Ag3CuCl8 (R-3m)

This crystal was derived from Ag3CuF8 (R-3m; itself a constructed crystal) by replacing F by Cl.

The geometry is from r2SCAN (VASP, 520 eV cutoff) under symmetry constraints. Values from PBEsol (VASP), the machine-learned potential PET-MAD-S 1.6 and N12 (VASP) follow a separate relaxation.

Computing times, on virtual CPUs of a shared Intel Xeon server
Method | k-points | One run
r2SCAN (VASP) | 5×5×5 | not given
r2SCAN (GPAW) | 5×5×5 | 14 min on 8 CPUs
PBEsol (VASP) | 5×5×5 | not given
N12 (VASP) | 5×5×5 | not given
PET-MAD-S 1.6 | n/a | under 1 s on 1 CPU
PBEsol+DMFT (w2dynamics) | 6×6×6 | not given
One run is the wall time to compute the 12-atom cell from scratch, at fixed geometry with those k-points, plus any analysis of its bands, orbitals and charges, which differs between methods. DMFT's k-points and times are for primitive cells, which can have fewer atoms, and one run covers its bands and all the iterations of its loop.

A machine-learned potential finds that this structure, once disturbed, distorts and gains at least 94 meV per atom. N12 is a nonseparable gradient functional of the Minnesota family, fitted to molecules and solids.

Property | Method and value
Formation energy (eV/atom) | r2SCAN gives −0.460, PBEsol gives −0.344, PET-MAD-S 1.6 gives −0.488, N12 gives −0.212
Volume per atom (Å³) | r2SCAN gives 21.29, PBEsol gives 20.47, PET-MAD-S 1.6 gives 21.22, N12 gives 21.11

It has no band gap in r2SCAN. Local-orbital vdW-DF2 in the program SIESTA disagrees on the formation energy, giving −0.739 eV/atom. Dynamical mean-field theory (PBEsol+DMFT in w2dynamics; U = 9.4 eV and J = 0.98 eV on Cu d; a static U of 4 eV on Cl p) describes the paramagnet at 600 K. Such results depend on U and J, and some true Mott insulators stay metals. The paramagnet is a Fermi liquid. It has a mass enhancement of 1.0 and no large unscreened d moment.

At 0 K, PET-MAD-S 1.6 finds it unstable, with imaginary vibration at the zone centre (down to 55i cm⁻¹).

The crystal is trigonal (R-3m). Its primitive cell in POSCAR format:
Ag3CuCl8
1.0
4.4487 2.5685 3.7269
-4.4487 2.5685 3.7269
0 -5.137 3.7269
Cl Cu Ag
8 1 3
Direct
0.143 0.143 0.143
0.857 0.857 0.857
0.744 0.3593 0.744
0.256 0.6407 0.256
0.744 0.744 0.3593
0.256 0.256 0.6407
0.3593 0.744 0.744
0.6407 0.256 0.256
0.5 0.5 0.5
0 0 0.5
0.5 0 0
0 0.5 0

Cu has 6 Cl at 2.36 Å; Ag has 8 Cl at 2.50 to 3.19 Å.